Relaxed structures from a DFT study of these cases:
- a 2-atom Ag cluster on bare TiN(111), ending in Ti
- a single Ag adatom on bare TiN(111), ending in Ti
- a 3-atom Ag cluster on bare TiN(111), ending in Ti
- a 4-atom Ag cluster on bare TiN(111), ending in Ti
- a 5-atom Ag cluster on bare TiN(111), ending in Ti
- a 6-atom Ag cluster on bare TiN(111), ending in Ti

They can include metastable forms and reference structures, such as a clean host or a free molecule. Learned potentials proposed many of the starting structures, and made any amorphous part.

A slab (AgN36O12Ti48, net moment 5.9 μB), relaxed in PBEsol with the first 48 atoms held:
97
Lattice="10.3475 0 0 -5.1737 8.9612 0 0 0 26.7" pbc="T T F"
O 1.725 0 2
O 6.898 0 2
O -0.862 1.494 2
O 4.311 1.494 2
O 1.725 2.987 2
O 6.898 2.987 2
O -0.862 4.481 2
O 4.311 4.481 2
O -3.449 5.974 2
O 1.725 5.974 2
O -0.862 7.468 2
O 4.311 7.468 2
Ti 3.449 0 2.95
Ti 8.623 0 2.95
Ti 0.862 1.494 2.95
Ti 6.036 1.494 2.95
Ti -1.725 2.987 2.95
Ti 3.449 2.987 2.95
Ti 0.862 4.481 2.95
Ti 6.036 4.481 2.95
Ti -1.725 5.974 2.95
Ti 3.449 5.974 2.95
Ti -4.312 7.468 2.95
Ti 0.862 7.468 2.95
N 0 0 4.17
N 5.174 0 4.17
N 2.587 1.494 4.17
N 7.761 1.494 4.17
N 0 2.987 4.17
N 5.174 2.987 4.17
N -2.587 4.481 4.17
N 2.587 4.481 4.17
N 0 5.974 4.17
N 5.174 5.974 4.17
N -2.587 7.468 4.17
N 2.587 7.468 4.17
Ti 1.725 0 5.389
Ti 6.898 0 5.389
Ti -0.862 1.494 5.389
Ti 4.311 1.494 5.389
Ti 1.725 2.987 5.389
Ti 6.898 2.987 5.389
Ti -0.862 4.481 5.389
Ti 4.311 4.481 5.389
Ti -3.449 5.974 5.389
Ti 1.725 5.974 5.389
Ti -0.862 7.468 5.389
Ti 4.311 7.468 5.389
N 3.45 0.002 6.61
N 8.62 0 6.613
N 0.862 1.494 6.612
N 6.038 1.495 6.613
N -1.724 2.984 6.613
N 3.45 2.989 6.613
N 0.864 4.478 6.613
N 6.035 4.48 6.612
N -1.724 5.972 6.61
N 3.446 5.973 6.613
N 0.863 7.467 6.612
N 6.033 7.468 6.61
Ti 5.174 0.002 7.839
Ti 10.344 -0.001 7.839
Ti 2.588 1.495 7.84
Ti 7.76 1.493 7.843
Ti 0 2.986 7.843
Ti 5.174 2.988 7.843
Ti -2.586 4.478 7.838
Ti 2.586 4.48 7.843
Ti 0.001 5.971 7.838
Ti 5.171 5.974 7.839
Ti -2.587 7.468 7.835
Ti 2.586 7.467 7.843
N 1.723 0.003 9.06
N -0.862 1.496 9.065
N 4.318 1.505 9.058
N 1.722 2.987 9.065
N 6.896 2.987 9.065
N -0.856 4.469 9.057
N 4.313 4.478 9.065
N 1.726 5.976 9.065
N 6.896 5.971 9.059
N -0.859 7.468 9.059
N 4.298 7.468 9.058
N 1.726 8.959 9.065
Ti 3.453 0.006 10.131
Ti 8.623 0.002 10.15
Ti 6.037 1.492 10.15
Ti 3.448 2.987 10.15
Ti 8.621 2.987 10.149
Ti 0.863 4.482 10.15
Ti -1.721 5.967 10.127
Ti 3.45 5.972 10.15
Ti 6.028 7.468 10.129
Ti 0.863 1.491 10.154
Ti 6.038 4.484 10.155
Ti 0.859 7.468 10.154
Ag -2.589 7.447 12.243

A slab (AgN36O12Ti48, net moment 6 μB), relaxed in PBEsol with the first 48 atoms held:
97
Lattice="10.3475 0 0 -5.1737 8.9612 0 0 0 26.7" pbc="T T F"
O 1.725 0 2
O 6.898 0 2
O -0.862 1.494 2
O 4.311 1.494 2
O 1.725 2.987 2
O 6.898 2.987 2
O -0.862 4.481 2
O 4.311 4.481 2
O -3.449 5.974 2
O 1.725 5.974 2
O -0.862 7.468 2
O 4.311 7.468 2
Ti 3.449 0 2.95
Ti 8.623 0 2.95
Ti 0.862 1.494 2.95
Ti 6.036 1.494 2.95
Ti -1.725 2.987 2.95
Ti 3.449 2.987 2.95
Ti 0.862 4.481 2.95
Ti 6.036 4.481 2.95
Ti -1.725 5.974 2.95
Ti 3.449 5.974 2.95
Ti -4.312 7.468 2.95
Ti 0.862 7.468 2.95
N 0 0 4.17
N 5.174 0 4.17
N 2.587 1.494 4.17
N 7.761 1.494 4.17
N 0 2.987 4.17
N 5.174 2.987 4.17
N -2.587 4.481 4.17
N 2.587 4.481 4.17
N 0 5.974 4.17
N 5.174 5.974 4.17
N -2.587 7.468 4.17
N 2.587 7.468 4.17
Ti 1.725 0 5.389
Ti 6.898 0 5.389
Ti -0.862 1.494 5.389
Ti 4.311 1.494 5.389
Ti 1.725 2.987 5.389
Ti 6.898 2.987 5.389
Ti -0.862 4.481 5.389
Ti 4.311 4.481 5.389
Ti -3.449 5.974 5.389
Ti 1.725 5.974 5.389
Ti -0.862 7.468 5.389
Ti 4.311 7.468 5.389
N 3.452 0.005 6.612
N 8.622 0 6.612
N 0.863 1.494 6.612
N 6.036 1.493 6.612
N -1.722 2.983 6.612
N 3.449 2.987 6.613
N 0.863 4.48 6.612
N 6.035 4.48 6.611
N -1.723 5.974 6.611
N 3.444 5.974 6.612
N -4.312 7.469 6.611
N 0.862 7.469 6.612
Ti -0.001 0.002 7.838
Ti 5.172 0 7.844
Ti 2.588 1.492 7.844
Ti 7.761 1.495 7.844
Ti -0.002 2.987 7.844
Ti 5.173 2.986 7.838
Ti -2.582 4.472 7.834
Ti 2.588 4.482 7.844
Ti 0.002 5.974 7.838
Ti 5.164 5.974 7.834
Ti -2.582 7.476 7.834
Ti 2.588 7.466 7.844
N -3.449 5.974 9.035
N 1.728 0.006 9.063
N 6.898 0 9.065
N -0.865 1.498 9.067
N 4.309 1.489 9.067
N 1.725 2.987 9.065
N 6.902 2.982 9.063
N -0.859 4.475 9.063
N 4.305 4.481 9.063
N 1.73 5.974 9.067
N -0.859 7.474 9.063
N 4.304 7.468 9.063
Ti 8.625 0.001 10.149
Ti 0.861 1.493 10.149
Ti 6.035 1.495 10.149
Ti 3.451 2.987 10.149
Ti 0.862 4.483 10.149
Ti 6.037 4.482 10.131
Ti -1.725 5.975 10.131
Ti -4.311 7.468 10.131
Ti 0.862 7.467 10.149
Ti 3.449 0 10.157
Ti -1.724 2.988 10.156
Ti 3.449 5.975 10.157
Ag -3.449 5.976 12.246

A slab (AgN36O12Ti48, net moment 7.9 μB), relaxed in r2SCAN+rVV10 with the first 48 atoms held:
97
Lattice="10.3475 0 0 -5.1737 8.9612 0 0 0 26.7" pbc="T T F"
O 1.725 0 2
O 6.898 0 2
O -0.862 1.494 2
O 4.311 1.494 2
O 1.725 2.987 2
O 6.898 2.987 2
O -0.862 4.481 2
O 4.311 4.481 2
O -3.449 5.974 2
O 1.725 5.974 2
O -0.862 7.468 2
O 4.311 7.468 2
Ti 3.449 0 2.95
Ti 8.623 0 2.95
Ti 0.862 1.494 2.95
Ti 6.036 1.494 2.95
Ti -1.725 2.987 2.95
Ti 3.449 2.987 2.95
Ti 0.862 4.481 2.95
Ti 6.036 4.481 2.95
Ti -1.725 5.974 2.95
Ti 3.449 5.974 2.95
Ti -4.312 7.468 2.95
Ti 0.862 7.468 2.95
N 0 0 4.17
N 5.174 0 4.17
N 2.587 1.494 4.17
N 7.761 1.494 4.17
N 0 2.987 4.17
N 5.174 2.987 4.17
N -2.587 4.481 4.17
N 2.587 4.481 4.17
N 0 5.974 4.17
N 5.174 5.974 4.17
N -2.587 7.468 4.17
N 2.587 7.468 4.17
Ti 1.725 0 5.389
Ti 6.898 0 5.389
Ti -0.862 1.494 5.389
Ti 4.311 1.494 5.389
Ti 1.725 2.987 5.389
Ti 6.898 2.987 5.389
Ti -0.862 4.481 5.389
Ti 4.311 4.481 5.389
Ti -3.449 5.974 5.389
Ti 1.725 5.974 5.389
Ti -0.862 7.468 5.389
Ti 4.311 7.468 5.389
N 3.45 0.001 6.626
N 8.621 0 6.629
N 0.862 1.495 6.629
N 6.037 1.495 6.629
N -1.723 2.986 6.628
N 3.45 2.989 6.63
N 0.863 4.479 6.629
N 6.035 4.479 6.629
N -1.724 5.973 6.627
N 3.447 5.974 6.629
N -4.313 7.468 6.626
N 0.864 7.468 6.629
Ti 0 0 7.866
Ti 5.173 0 7.867
Ti 2.587 1.493 7.867
Ti 7.761 1.494 7.869
Ti -0.001 2.988 7.871
Ti 5.173 2.985 7.871
Ti -2.587 4.48 7.865
Ti 2.586 4.481 7.87
Ti 0.001 5.975 7.866
Ti 5.173 5.975 7.865
Ti -2.587 7.468 7.861
Ti 2.589 7.468 7.871
N 1.725 0 9.086
N -0.86 1.498 9.086
N 4.317 1.505 9.083
N 1.72 2.987 9.086
N 6.894 2.987 9.084
N -0.855 4.469 9.08
N 4.313 4.478 9.084
N -3.45 5.974 9.082
N 1.727 5.979 9.086
N -0.862 7.468 9.084
N 4.298 7.469 9.081
N 1.726 8.958 9.084
Ti 3.456 0.012 10.19
Ti 8.624 0.008 10.214
Ti 0.865 1.489 10.218
Ti 6.041 1.489 10.214
Ti 3.442 2.989 10.215
Ti 8.616 2.986 10.214
Ti 0.867 4.487 10.215
Ti 6.039 4.486 10.217
Ti -1.717 5.96 10.183
Ti 3.452 5.968 10.215
Ti 0.857 7.469 10.218
Ti 6.022 7.467 10.187
Ag -2.583 7.45 12.311

A slab (AgN36O12Ti48, net moment 7.1 μB), relaxed in RPBE with the first 48 atoms held:
97
Lattice="10.3475 0 0 -5.1737 8.9612 0 0 0 26.7" pbc="T T F"
O 1.725 0 2
O 6.898 0 2
O -0.862 1.494 2
O 4.311 1.494 2
O 1.725 2.987 2
O 6.898 2.987 2
O -0.862 4.481 2
O 4.311 4.481 2
O -3.449 5.974 2
O 1.725 5.974 2
O -0.862 7.468 2
O 4.311 7.468 2
Ti 3.449 0 2.95
Ti 8.623 0 2.95
Ti 0.862 1.494 2.95
Ti 6.036 1.494 2.95
Ti -1.725 2.987 2.95
Ti 3.449 2.987 2.95
Ti 0.862 4.481 2.95
Ti 6.036 4.481 2.95
Ti -1.725 5.974 2.95
Ti 3.449 5.974 2.95
Ti -4.312 7.468 2.95
Ti 0.862 7.468 2.95
N 0 0 4.17
N 5.174 0 4.17
N 2.587 1.494 4.17
N 7.761 1.494 4.17
N 0 2.987 4.17
N 5.174 2.987 4.17
N -2.587 4.481 4.17
N 2.587 4.481 4.17
N 0 5.974 4.17
N 5.174 5.974 4.17
N -2.587 7.468 4.17
N 2.587 7.468 4.17
Ti 1.725 0 5.389
Ti 6.898 0 5.389
Ti -0.862 1.494 5.389
Ti 4.311 1.494 5.389
Ti 1.725 2.987 5.389
Ti 6.898 2.987 5.389
Ti -0.862 4.481 5.389
Ti 4.311 4.481 5.389
Ti -3.449 5.974 5.389
Ti 1.725 5.974 5.389
Ti -0.862 7.468 5.389
Ti 4.311 7.468 5.389
N 3.45 0.002 6.66
N 8.621 0.001 6.662
N 0.862 1.494 6.661
N 6.037 1.495 6.662
N -1.724 2.986 6.662
N 3.449 2.989 6.662
N 0.863 4.479 6.662
N 6.035 4.48 6.661
N -1.724 5.973 6.66
N 3.448 5.974 6.662
N 0.863 7.468 6.661
N 6.035 7.468 6.659
Ti 0 0 7.92
Ti 5.173 0 7.92
Ti 2.587 1.493 7.92
Ti 7.761 1.494 7.923
Ti 0 2.988 7.924
Ti 5.173 2.986 7.923
Ti -2.587 4.481 7.919
Ti 2.587 4.481 7.923
Ti 0 5.974 7.92
Ti 5.174 5.974 7.92
Ti -2.587 7.468 7.915
Ti 2.588 7.468 7.923
N 1.723 0.002 9.166
N -0.861 1.496 9.165
N 4.317 1.503 9.161
N 1.722 2.987 9.166
N 6.896 2.987 9.165
N -0.856 4.471 9.16
N 4.313 4.479 9.165
N 1.726 5.977 9.166
N 6.897 5.972 9.165
N -0.86 7.468 9.166
N 4.301 7.468 9.16
N 1.726 8.959 9.165
Ti 3.454 0.008 10.284
Ti 8.623 0.004 10.303
Ti 0.862 1.493 10.309
Ti 6.038 1.492 10.303
Ti 3.447 2.989 10.304
Ti 8.62 2.986 10.303
Ti 0.865 4.483 10.304
Ti 6.036 4.481 10.308
Ti -1.72 5.965 10.282
Ti 3.45 5.972 10.304
Ti 0.862 7.468 10.309
Ti 6.026 7.468 10.283
Ag -2.585 7.456 12.517

A slab (Ag2N36O12Ti48, net moment 4 μB), relaxed in PBEsol with the first 48 atoms held:
98
Lattice="10.3475 0 0 -5.1737 8.9612 0 0 0 26.7" pbc="T T F"
O 1.725 0 2
O 6.898 0 2
O -0.862 1.494 2
O 4.311 1.494 2
O 1.725 2.987 2
O 6.898 2.987 2
O -0.862 4.481 2
O 4.311 4.481 2
O -3.449 5.974 2
O 1.725 5.974 2
O -0.862 7.468 2
O 4.311 7.468 2
Ti 3.449 0 2.95
Ti 8.623 0 2.95
Ti 0.862 1.494 2.95
Ti 6.036 1.494 2.95
Ti -1.725 2.987 2.95
Ti 3.449 2.987 2.95
Ti 0.862 4.481 2.95
Ti 6.036 4.481 2.95
Ti -1.725 5.974 2.95
Ti 3.449 5.974 2.95
Ti -4.312 7.468 2.95
Ti 0.862 7.468 2.95
N 0 0 4.17
N 5.174 0 4.17
N 2.587 1.494 4.17
N 7.761 1.494 4.17
N 0 2.987 4.17
N 5.174 2.987 4.17
N -2.587 4.481 4.17
N 2.587 4.481 4.17
N 0 5.974 4.17
N 5.174 5.974 4.17
N -2.587 7.468 4.17
N 2.587 7.468 4.17
Ti 1.725 0 5.389
Ti 6.898 0 5.389
Ti -0.862 1.494 5.389
Ti 4.311 1.494 5.389
Ti 1.725 2.987 5.389
Ti 6.898 2.987 5.389
Ti -0.862 4.481 5.389
Ti 4.311 4.481 5.389
Ti -3.449 5.974 5.389
Ti 1.725 5.974 5.389
Ti -0.862 7.468 5.389
Ti 4.311 7.468 5.389
N 8.625 0.002 6.613
N 0.859 1.495 6.611
N 6.039 1.495 6.611
N 3.451 2.99 6.612
N 8.619 2.991 6.612
N 0.862 4.484 6.611
N 6.038 4.488 6.612
N -1.724 5.977 6.613
N 3.454 5.98 6.613
N -4.311 7.469 6.614
N 0.867 7.467 6.612
N -1.721 8.959 6.611
Ti 0.002 0.001 7.843
Ti 2.584 1.489 7.83
Ti 7.765 1.496 7.84
Ti -0.009 2.988 7.834
Ti 5.18 2.995 7.832
Ti -2.587 4.481 7.847
Ti 2.591 4.49 7.832
Ti 0 5.979 7.84
Ti 5.174 5.974 7.847
Ti -2.587 7.47 7.842
Ti 2.587 7.468 7.847
Ti 0.005 8.954 7.834
N 4.318 1.492 9.034
N 1.719 2.992 9.034
N 1.726 0.002 9.068
N -0.863 1.498 9.062
N 6.907 2.996 9.065
N -0.868 4.485 9.064
N 4.318 4.492 9.063
N -3.45 5.974 9.067
N 1.728 5.986 9.065
N -0.858 7.469 9.062
N 4.311 7.467 9.067
N 1.731 8.958 9.064
Ti 3.461 0.002 10.14
Ti 8.629 0.008 10.148
Ti 0.858 1.505 10.14
Ti 6.042 1.498 10.13
Ti 3.452 2.992 10.124
Ti 0.863 4.488 10.129
Ti -1.721 5.983 10.148
Ti -1.721 2.99 10.157
Ti 6.039 4.485 10.158
Ti 3.452 5.979 10.157
Ti -4.307 7.475 10.15
Ti 0.863 7.472 10.157
Ag 4.3 1.558 12.258
Ag 1.782 3.011 12.258

A slab (Ag2N36O12Ti48, net moment 5.1 μB), relaxed in PBEsol with the first 48 atoms held:
98
Lattice="10.3475 0 0 -5.1737 8.9612 0 0 0 26.7" pbc="T T F"
O 1.725 0 2
O 6.898 0 2
O -0.862 1.494 2
O 4.311 1.494 2
O 1.725 2.987 2
O 6.898 2.987 2
O -0.862 4.481 2
O 4.311 4.481 2
O -3.449 5.974 2
O 1.725 5.974 2
O -0.862 7.468 2
O 4.311 7.468 2
Ti 3.449 0 2.95
Ti 8.623 0 2.95
Ti 0.862 1.494 2.95
Ti 6.036 1.494 2.95
Ti -1.725 2.987 2.95
Ti 3.449 2.987 2.95
Ti 0.862 4.481 2.95
Ti 6.036 4.481 2.95
Ti -1.725 5.974 2.95
Ti 3.449 5.974 2.95
Ti -4.312 7.468 2.95
Ti 0.862 7.468 2.95
N 0 0 4.17
N 5.174 0 4.17
N 2.587 1.494 4.17
N 7.761 1.494 4.17
N 0 2.987 4.17
N 5.174 2.987 4.17
N -2.587 4.481 4.17
N 2.587 4.481 4.17
N 0 5.974 4.17
N 5.174 5.974 4.17
N -2.587 7.468 4.17
N 2.587 7.468 4.17
Ti 1.725 0 5.389
Ti 6.898 0 5.389
Ti -0.862 1.494 5.389
Ti 4.311 1.494 5.389
Ti 1.725 2.987 5.389
Ti 6.898 2.987 5.389
Ti -0.862 4.481 5.389
Ti 4.311 4.481 5.389
Ti -3.449 5.974 5.389
Ti 1.725 5.974 5.389
Ti -0.862 7.468 5.389
Ti 4.311 7.468 5.389
N 3.452 0.006 6.612
N 8.623 0.002 6.614
N 0.864 1.491 6.613
N 6.038 1.496 6.613
N -1.722 2.982 6.612
N 3.45 2.986 6.614
N 0.865 4.477 6.611
N 6.031 4.479 6.612
N -1.725 5.974 6.608
N 3.443 5.974 6.612
N 0.865 7.471 6.611
N 6.031 7.47 6.612
Ti 0 0 7.843
Ti 5.175 0.003 7.843
Ti 2.588 1.491 7.848
Ti 7.762 1.496 7.848
Ti 0.002 2.984 7.843
Ti 5.174 2.987 7.843
Ti 2.588 4.479 7.844
Ti 7.759 4.47 7.829
Ti 0.008 5.974 7.829
Ti 5.162 5.974 7.837
Ti -2.588 7.478 7.829
Ti 2.588 7.469 7.844
N 6.88 5.974 9.024
N 1.727 0.005 9.068
N 6.903 0.008 9.064
N -0.865 1.498 9.069
N 4.309 1.489 9.069
N 1.729 2.978 9.065
N 6.902 2.982 9.069
N -0.856 4.468 9.054
N 4.306 4.482 9.068
N 1.733 5.974 9.065
N -0.856 7.48 9.055
N 4.306 7.467 9.068
Ti 0.866 4.48 10.143
Ti 6.036 4.485 10.143
Ti -1.733 5.974 10.084
Ti 0.865 7.468 10.145
Ti 6.036 7.463 10.143
Ti 8.624 0.001 10.154
Ti 0.861 1.491 10.156
Ti 6.035 1.496 10.155
Ti -1.722 2.991 10.165
Ti 3.451 2.986 10.154
Ti 3.447 5.974 10.165
Ti -1.723 8.957 10.165
Ag -3.242 5.975 12.252
Ag -0.238 5.959 12.254

A slab (Ag2N36O12Ti48, net moment 5.2 μB), relaxed in PBEsol with the first 48 atoms held:
98
Lattice="10.3475 0 0 -5.1737 8.9612 0 0 0 26.7" pbc="T T F"
O 1.725 0 2
O 6.898 0 2
O -0.862 1.494 2
O 4.311 1.494 2
O 1.725 2.987 2
O 6.898 2.987 2
O -0.862 4.481 2
O 4.311 4.481 2
O -3.449 5.974 2
O 1.725 5.974 2
O -0.862 7.468 2
O 4.311 7.468 2
Ti 3.449 0 2.95
Ti 8.623 0 2.95
Ti 0.862 1.494 2.95
Ti 6.036 1.494 2.95
Ti -1.725 2.987 2.95
Ti 3.449 2.987 2.95
Ti 0.862 4.481 2.95
Ti 6.036 4.481 2.95
Ti -1.725 5.974 2.95
Ti 3.449 5.974 2.95
Ti -4.312 7.468 2.95
Ti 0.862 7.468 2.95
N 0 0 4.17
N 5.174 0 4.17
N 2.587 1.494 4.17
N 7.761 1.494 4.17
N 0 2.987 4.17
N 5.174 2.987 4.17
N -2.587 4.481 4.17
N 2.587 4.481 4.17
N 0 5.974 4.17
N 5.174 5.974 4.17
N -2.587 7.468 4.17
N 2.587 7.468 4.17
Ti 1.725 0 5.389
Ti 6.898 0 5.389
Ti -0.862 1.494 5.389
Ti 4.311 1.494 5.389
Ti 1.725 2.987 5.389
Ti 6.898 2.987 5.389
Ti -0.862 4.481 5.389
Ti 4.311 4.481 5.389
Ti -3.449 5.974 5.389
Ti 1.725 5.974 5.389
Ti -0.862 7.468 5.389
Ti 4.311 7.468 5.389
N 0.858 1.493 6.611
N 6.036 1.492 6.61
N 3.448 2.989 6.611
N 8.62 2.987 6.612
N 0.86 4.481 6.613
N 6.038 4.485 6.611
N -1.721 5.974 6.612
N 3.449 5.976 6.613
N -4.311 7.47 6.612
N 0.865 7.463 6.613
N -1.723 8.96 6.61
N 3.448 8.958 6.612
Ti 2.585 1.494 7.835
Ti 7.761 1.491 7.84
Ti -0.006 2.986 7.84
Ti 5.174 2.989 7.835
Ti -2.585 4.483 7.839
Ti 2.586 4.481 7.839
Ti 0.001 5.973 7.845
Ti 5.177 5.979 7.84
Ti -2.585 7.466 7.84
Ti 2.586 7.466 7.846
Ti 0.003 8.955 7.837
Ti 5.17 8.96 7.839
N 4.314 1.488 9.061
N 9.471 1.495 9.06
N 1.71 2.988 9.055
N 6.902 2.986 9.059
N -0.861 4.481 9.069
N 4.317 4.494 9.055
N -3.443 5.987 9.059
N 1.724 5.975 9.069
N -0.857 7.458 9.059
N 4.311 7.467 9.069
N -3.45 8.957 9.06
N 1.731 8.951 9.06
Ti 0.852 1.492 10.131
Ti 6.043 1.491 10.139
Ti 3.445 2.995 10.124
Ti 6.043 4.489 10.131
Ti -1.724 8.955 10.14
Ti 8.622 0.002 10.154
Ti 8.615 2.989 10.16
Ti 0.866 4.479 10.159
Ti -1.725 5.976 10.153
Ti 3.45 5.971 10.158
Ti -4.309 7.475 10.16
Ti 0.862 7.468 10.156
Ag 2.614 1.542 12.259
Ag 5.121 2.98 12.259

A slab (Ag2N36O12Ti48, net moment 7.1 μB), relaxed in r2SCAN+rVV10 with the first 48 atoms held:
98
Lattice="10.3475 0 0 -5.1737 8.9612 0 0 0 26.7" pbc="T T F"
O 1.725 0 2
O 6.898 0 2
O -0.862 1.494 2
O 4.311 1.494 2
O 1.725 2.987 2
O 6.898 2.987 2
O -0.862 4.481 2
O 4.311 4.481 2
O -3.449 5.974 2
O 1.725 5.974 2
O -0.862 7.468 2
O 4.311 7.468 2
Ti 3.449 0 2.95
Ti 8.623 0 2.95
Ti 0.862 1.494 2.95
Ti 6.036 1.494 2.95
Ti -1.725 2.987 2.95
Ti 3.449 2.987 2.95
Ti 0.862 4.481 2.95
Ti 6.036 4.481 2.95
Ti -1.725 5.974 2.95
Ti 3.449 5.974 2.95
Ti -4.312 7.468 2.95
Ti 0.862 7.468 2.95
N 0 0 4.17
N 5.174 0 4.17
N 2.587 1.494 4.17
N 7.761 1.494 4.17
N 0 2.987 4.17
N 5.174 2.987 4.17
N -2.587 4.481 4.17
N 2.587 4.481 4.17
N 0 5.974 4.17
N 5.174 5.974 4.17
N -2.587 7.468 4.17
N 2.587 7.468 4.17
Ti 1.725 0 5.389
Ti 6.898 0 5.389
Ti -0.862 1.494 5.389
Ti 4.311 1.494 5.389
Ti 1.725 2.987 5.389
Ti 6.898 2.987 5.389
Ti -0.862 4.481 5.389
Ti 4.311 4.481 5.389
Ti -3.449 5.974 5.389
Ti 1.725 5.974 5.389
Ti -0.862 7.468 5.389
Ti 4.311 7.468 5.389
N 3.451 0.005 6.628
N 8.623 0.001 6.631
N 0.864 1.493 6.63
N 6.037 1.495 6.63
N -1.723 2.982 6.628
N 3.45 2.986 6.631
N 0.864 4.478 6.627
N 6.033 4.478 6.627
N -1.724 5.974 6.623
N 3.446 5.974 6.629
N 0.864 7.471 6.627
N 6.033 7.47 6.627
Ti 0 0.002 7.868
Ti 5.174 0 7.87
Ti 2.587 1.492 7.875
Ti 7.76 1.495 7.875
Ti 0 2.987 7.87
Ti 5.174 2.986 7.868
Ti 2.588 4.481 7.87
Ti 7.761 4.474 7.855
Ti 0.007 5.974 7.856
Ti 5.168 5.974 7.863
Ti -2.587 7.474 7.855
Ti 2.588 7.467 7.87
N 1.727 0.004 9.086
N 6.903 0.009 9.086
N -0.865 1.499 9.091
N 4.308 1.489 9.091
N 1.73 2.978 9.085
N 6.901 2.983 9.086
N -0.857 4.471 9.08
N 4.308 4.482 9.085
N 1.732 5.974 9.089
N 6.88 5.974 9.059
N -0.857 7.478 9.08
N 4.308 7.467 9.085
Ti -1.733 5.975 10.14
Ti 0.86 1.489 10.22
Ti 6.034 1.498 10.22
Ti -1.725 2.992 10.225
Ti 3.453 2.989 10.219
Ti 0.868 4.476 10.198
Ti 6.033 4.479 10.201
Ti 3.45 5.974 10.225
Ti 0.868 7.472 10.199
Ti 6.033 7.47 10.201
Ti -1.725 8.957 10.225
Ti 3.453 8.96 10.219
Ag -3.243 5.974 12.325
Ag -0.235 5.966 12.325

A slab (Ag2N36O12Ti48, net moment 6.3 μB), relaxed in RPBE with the first 48 atoms held:
98
Lattice="10.3475 0 0 -5.1737 8.9612 0 0 0 26.7" pbc="T T F"
O 1.725 0 2
O 6.898 0 2
O -0.862 1.494 2
O 4.311 1.494 2
O 1.725 2.987 2
O 6.898 2.987 2
O -0.862 4.481 2
O 4.311 4.481 2
O -3.449 5.974 2
O 1.725 5.974 2
O -0.862 7.468 2
O 4.311 7.468 2
Ti 3.449 0 2.95
Ti 8.623 0 2.95
Ti 0.862 1.494 2.95
Ti 6.036 1.494 2.95
Ti -1.725 2.987 2.95
Ti 3.449 2.987 2.95
Ti 0.862 4.481 2.95
Ti 6.036 4.481 2.95
Ti -1.725 5.974 2.95
Ti 3.449 5.974 2.95
Ti -4.312 7.468 2.95
Ti 0.862 7.468 2.95
N 0 0 4.17
N 5.174 0 4.17
N 2.587 1.494 4.17
N 7.761 1.494 4.17
N 0 2.987 4.17
N 5.174 2.987 4.17
N -2.587 4.481 4.17
N 2.587 4.481 4.17
N 0 5.974 4.17
N 5.174 5.974 4.17
N -2.587 7.468 4.17
N 2.587 7.468 4.17
Ti 1.725 0 5.389
Ti 6.898 0 5.389
Ti -0.862 1.494 5.389
Ti 4.311 1.494 5.389
Ti 1.725 2.987 5.389
Ti 6.898 2.987 5.389
Ti -0.862 4.481 5.389
Ti 4.311 4.481 5.389
Ti -3.449 5.974 5.389
Ti 1.725 5.974 5.389
Ti -0.862 7.468 5.389
Ti 4.311 7.468 5.389
N 3.451 0.004 6.661
N 8.624 0.002 6.663
N 0.863 1.493 6.663
N 6.037 1.495 6.663
N -1.723 2.983 6.661
N 3.45 2.986 6.663
N 0.864 4.479 6.66
N 6.033 4.479 6.661
N -1.725 5.974 6.658
N 3.446 5.974 6.661
N 0.864 7.47 6.66
N 6.033 7.47 6.661
Ti 0.001 0.002 7.921
Ti 5.173 0 7.923
Ti 2.586 1.492 7.927
Ti 7.76 1.495 7.927
Ti -0.001 2.988 7.922
Ti 5.175 2.986 7.921
Ti -2.585 4.476 7.913
Ti 2.589 4.482 7.923
Ti 0.004 5.974 7.912
Ti 5.168 5.974 7.917
Ti -2.585 7.473 7.913
Ti 2.589 7.467 7.922
N 6.885 5.974 9.141
N 1.728 0.005 9.168
N 6.903 0.008 9.163
N -0.865 1.498 9.168
N 4.309 1.49 9.168
N 1.729 2.979 9.163
N 6.902 2.983 9.168
N -0.858 4.472 9.165
N 4.308 4.482 9.166
N 1.732 5.974 9.167
N -0.858 7.476 9.165
N 4.308 7.467 9.166
Ti 3.45 0.001 10.316
Ti 8.625 0 10.307
Ti 0.86 1.492 10.308
Ti 6.034 1.496 10.308
Ti -1.724 2.986 10.316
Ti 3.452 2.987 10.307
Ti 0.869 4.476 10.29
Ti 6.033 4.479 10.292
Ti -1.732 5.974 10.259
Ti 3.447 5.974 10.316
Ti 0.87 7.473 10.29
Ti 6.033 7.47 10.292
Ag -3.31 5.977 12.524
Ag -0.153 5.973 12.522
